Relaxed structures from a DFT study of AlH2(N(CH3)3) adsorbed on Ni(111)

They can include metastable forms and reference structures, such as a clean host or a free molecule. Learned potentials proposed many of the starting structures, and made any amorphous part.

A slab (AlC3H11NNi64, net moment 38.5 μB), relaxed in rev-vdW-DF2 with the first 32 atoms held:
80
Lattice="9.8909 0 0 -4.9455 8.5658 0 0 0 25" pbc="T T F"
Ni 0 0 6
Ni 2.473 0 6
Ni 4.946 0 6
Ni 7.418 0 6
Ni -1.236 2.141 6
Ni 1.236 2.141 6
Ni 3.709 2.141 6
Ni 6.182 2.141 6
Ni -2.473 4.283 6
Ni 0 4.283 6
Ni 2.473 4.283 6
Ni 4.946 4.283 6
Ni -3.709 6.424 6
Ni -1.236 6.424 6
Ni 1.236 6.424 6
Ni 3.709 6.424 6
Ni 0 1.428 8.019
Ni 2.473 1.428 8.019
Ni 4.946 1.428 8.019
Ni 7.418 1.428 8.019
Ni -1.236 3.569 8.019
Ni 1.236 3.569 8.019
Ni 3.709 3.569 8.019
Ni 6.182 3.569 8.019
Ni -2.473 5.71 8.019
Ni 0 5.71 8.019
Ni 2.473 5.71 8.019
Ni 4.946 5.71 8.019
Ni -3.709 7.852 8.019
Ni -1.236 7.852 8.019
Ni 1.236 7.852 8.019
Ni 3.709 7.852 8.019
Ni 1.245 0.709 10.033
Ni 3.72 0.706 10.043
Ni 6.182 0.704 10.042
Ni 8.656 0.712 10.034
Ni 2.48 2.847 10.034
Ni 4.952 2.849 10.035
Ni 0.002 2.855 10.034
Ni 7.424 2.852 10.032
Ni -1.228 5.002 10.042
Ni 1.237 4.982 10.005
Ni 3.712 4.995 10.031
Ni 6.19 4.995 10.035
Ni -2.46 7.133 10.044
Ni 2.486 7.146 10.005
Ni 4.956 7.136 10.034
Ni -0.003 7.14 10.059
Ni -0.001 0.001 12.037
Ni 2.449 0.014 12.024
Ni -1.227 2.136 12.036
Ni 1.235 2.141 12.037
Ni 3.699 2.166 12.037
Ni 6.206 2.163 12.033
Ni 0.025 4.272 12.035
Ni 2.488 4.268 12.034
Ni 4.947 4.282 12.035
Ni 7.412 4.252 12.033
Ni 1.337 6.366 11.958
Ni 3.73 6.419 12.035
Ni 6.156 6.42 12.037
Ni 2.494 8.549 12.035
Ni 4.956 0.094 12.114
Ni -1.31 6.368 12.117
H 4.872 0.301 13.682
H -1.519 6.329 13.688
Al 0.145 7.06 13.733
H 1.621 4.893 15.084
H 2.763 7.03 15.085
H -0.071 4.773 15.633
N 0.729 6.742 15.621
H 1.923 8.5 15.647
C 0.89 5.272 15.812
C 2.041 7.422 15.818
H -1.242 6.779 16.393
H -0.4 8.358 16.395
C -0.281 7.28 16.567
H 1.235 5.072 16.841
H 2.4 7.238 16.844
H 0.046 7.105 17.605

A slab (AlC3H11NNi64, net moment 38.5 μB), relaxed in rev-vdW-DF2 with the first 32 atoms held:
80
Lattice="9.8909 0 0 -4.9455 8.5658 0 0 0 25" pbc="T T F"
Ni 0 0 6
Ni 2.473 0 6
Ni 4.946 0 6
Ni 7.418 0 6
Ni -1.236 2.141 6
Ni 1.236 2.141 6
Ni 3.709 2.141 6
Ni 6.182 2.141 6
Ni -2.473 4.283 6
Ni 0 4.283 6
Ni 2.473 4.283 6
Ni 4.946 4.283 6
Ni -3.709 6.424 6
Ni -1.236 6.424 6
Ni 1.236 6.424 6
Ni 3.709 6.424 6
Ni 0 1.428 8.019
Ni 2.473 1.428 8.019
Ni 4.946 1.428 8.019
Ni 7.418 1.428 8.019
Ni -1.236 3.569 8.019
Ni 1.236 3.569 8.019
Ni 3.709 3.569 8.019
Ni 6.182 3.569 8.019
Ni -2.473 5.71 8.019
Ni 0 5.71 8.019
Ni 2.473 5.71 8.019
Ni 4.946 5.71 8.019
Ni -3.709 7.852 8.019
Ni -1.236 7.852 8.019
Ni 1.236 7.852 8.019
Ni 3.709 7.852 8.019
Ni 3.71 0.708 10.041
Ni 6.184 0.712 10.034
Ni 8.655 0.722 10.006
Ni 0.012 2.846 10.041
Ni 2.474 2.846 10.043
Ni 4.949 2.85 10.033
Ni 7.429 2.854 10.034
Ni -1.229 4.993 10.032
Ni 1.244 4.99 10.035
Ni 3.715 4.989 10.034
Ni 6.192 4.996 10.034
Ni -2.467 7.142 10.04
Ni 0.006 7.136 10.035
Ni 2.484 7.136 10.033
Ni 4.959 7.124 10.006
Ni 1.253 0.716 10.058
Ni 6.198 2.143 12.036
Ni 8.649 2.127 12.033
Ni 3.749 2.153 12.025
Ni -2.467 4.278 12.036
Ni -0.007 4.305 12.032
Ni 2.498 4.307 12.037
Ni 4.963 4.282 12.036
Ni -1.209 6.392 12.034
Ni 1.254 6.423 12.035
Ni 3.714 6.409 12.034
Ni 6.175 6.415 12.034
Ni 4.865 8.511 11.963
Ni 0.044 8.56 12.039
Ni 2.47 8.562 12.034
Ni 1.24 2.234 12.114
Ni -2.377 8.507 12.107
Al 1.128 0.628 13.73
H 1.338 2.439 13.68
H -2.14 8.476 13.671
H 8.427 0.582 15.124
H 4.638 7.016 15.104
N 0.579 0.306 15.628
H -3.552 6.909 15.629
H -0.625 2.057 15.673
C 9.157 0.978 15.845
C 5.376 7.401 15.822
H 2.562 0.356 16.369
H 1.711 1.93 16.382
C 1.6 0.852 16.557
H 8.814 0.792 16.877
H 5.047 7.198 16.855
H 1.291 0.676 17.601

A slab (AlC3H11NNi64, net moment 38.4 μB), relaxed in rev-vdW-DF2 with the first 32 atoms held:
80
Lattice="9.8909 0 0 -4.9455 8.5658 0 0 0 25" pbc="T T F"
Ni 0 0 6
Ni 2.473 0 6
Ni 4.946 0 6
Ni 7.418 0 6
Ni -1.236 2.141 6
Ni 1.236 2.141 6
Ni 3.709 2.141 6
Ni 6.182 2.141 6
Ni -2.473 4.283 6
Ni 0 4.283 6
Ni 2.473 4.283 6
Ni 4.946 4.283 6
Ni -3.709 6.424 6
Ni -1.236 6.424 6
Ni 1.236 6.424 6
Ni 3.709 6.424 6
Ni 0 1.428 8.019
Ni 2.473 1.428 8.019
Ni 4.946 1.428 8.019
Ni 7.418 1.428 8.019
Ni -1.236 3.569 8.019
Ni 1.236 3.569 8.019
Ni 3.709 3.569 8.019
Ni 6.182 3.569 8.019
Ni -2.473 5.71 8.019
Ni 0 5.71 8.019
Ni 2.473 5.71 8.019
Ni 4.946 5.71 8.019
Ni -3.709 7.852 8.019
Ni -1.236 7.852 8.019
Ni 1.236 7.852 8.019
Ni 3.709 7.852 8.019
Ni 1.242 0.711 10.031
Ni 3.719 0.712 10.036
Ni 8.657 0.712 10.036
Ni 0.003 2.849 10.031
Ni 2.482 2.849 10.03
Ni 4.954 2.849 10.035
Ni 7.422 2.849 10.035
Ni -1.226 5 10.035
Ni 1.243 4.976 9.992
Ni 3.712 5 10.033
Ni 6.189 4.995 10.033
Ni -2.463 7.136 10.039
Ni 4.949 7.136 10.039
Ni 0.005 7.152 10.035
Ni 2.482 7.151 10.034
Ni 6.188 0.702 10.065
Ni 0.038 0.001 12.034
Ni 2.452 0.003 12.031
Ni 1.243 2.147 12.034
Ni -1.214 2.166 12.033
Ni 3.699 2.167 12.033
Ni 6.189 2.181 12.03
Ni -2.462 4.292 12.035
Ni 0.011 4.275 12.029
Ni 2.478 4.275 12.028
Ni 4.952 4.292 12.034
Ni 1.245 6.344 11.956
Ni -3.7 6.418 12.038
Ni -1.232 6.41 12.044
Ni 3.722 6.408 12.045
Ni 4.87 0.041 12.119
Ni 7.51 0.036 12.119
H 4.742 0.223 13.691
H 7.668 0.189 13.688
Al 1.245 7.699 13.748
H 2.371 5.341 15.113
H -0.052 5.447 15.129
H 3.338 6.744 15.64
N 1.235 7.053 15.641
H -0.885 6.922 15.683
C 2.421 6.171 15.833
C -0.016 6.272 15.854
H 7.157 0.214 16.383
H 5.369 0.293 16.393
C 1.292 8.21 16.571
H 2.427 5.782 16.865
H -0.034 5.878 16.883
H 1.282 7.856 17.615

A slab (AlC3H11NNi64, net moment 38.4 μB), relaxed in rev-vdW-DF2 with the first 32 atoms held:
80
Lattice="9.8909 0 0 -4.9455 8.5658 0 0 0 25" pbc="T T F"
Ni 0 0 6
Ni 2.473 0 6
Ni 4.946 0 6
Ni 7.418 0 6
Ni -1.236 2.141 6
Ni 1.236 2.141 6
Ni 3.709 2.141 6
Ni 6.182 2.141 6
Ni -2.473 4.283 6
Ni 0 4.283 6
Ni 2.473 4.283 6
Ni 4.946 4.283 6
Ni -3.709 6.424 6
Ni -1.236 6.424 6
Ni 1.236 6.424 6
Ni 3.709 6.424 6
Ni 0 1.428 8.019
Ni 2.473 1.428 8.019
Ni 4.946 1.428 8.019
Ni 7.418 1.428 8.019
Ni -1.236 3.569 8.019
Ni 1.236 3.569 8.019
Ni 3.709 3.569 8.019
Ni 6.182 3.569 8.019
Ni -2.473 5.71 8.019
Ni 0 5.71 8.019
Ni 2.473 5.71 8.019
Ni 4.946 5.71 8.019
Ni -3.709 7.852 8.019
Ni -1.236 7.852 8.019
Ni 1.236 7.852 8.019
Ni 3.709 7.852 8.019
Ni 1.243 0.712 10.033
Ni 3.72 0.717 10.035
Ni 6.188 0.692 9.992
Ni 8.657 0.717 10.033
Ni 0.003 2.853 10.039
Ni 2.483 2.853 10.04
Ni 4.95 2.869 10.034
Ni 7.428 2.868 10.034
Ni -1.234 4.994 10.037
Ni 1.242 4.994 10.031
Ni 3.719 4.995 10.036
Ni -2.469 7.132 10.035
Ni 0.003 7.132 10.031
Ni 2.481 7.132 10.03
Ni 4.954 7.132 10.035
Ni 6.188 4.985 10.065
Ni 0.006 0.009 12.034
Ni 2.484 0.008 12.035
Ni -1.224 2.125 12.045
Ni 1.245 2.135 12.038
Ni 3.714 2.126 12.044
Ni 6.19 2.06 11.955
Ni 0.037 4.283 12.034
Ni 2.452 4.285 12.031
Ni -1.214 6.448 12.034
Ni 1.243 6.43 12.034
Ni 3.699 6.449 12.033
Ni -3.701 6.463 12.031
Ni 0.011 8.557 12.029
Ni 2.478 8.557 12.027
Ni -2.382 4.318 12.12
Ni 4.87 4.323 12.118
Al 6.187 3.412 13.747
H -2.228 4.471 13.69
H 4.738 4.503 13.689
H 4.906 1.136 15.11
H 7.329 1.059 15.109
N 6.17 2.756 15.637
H 8.276 2.468 15.654
H 4.051 2.6 15.662
C 7.363 1.884 15.834
C 4.926 1.96 15.837
H 5.332 4.545 16.401
H 7.12 4.489 16.399
C 6.207 3.906 16.577
H 7.363 1.489 16.863
H 4.905 1.563 16.865
H 6.197 3.542 17.617
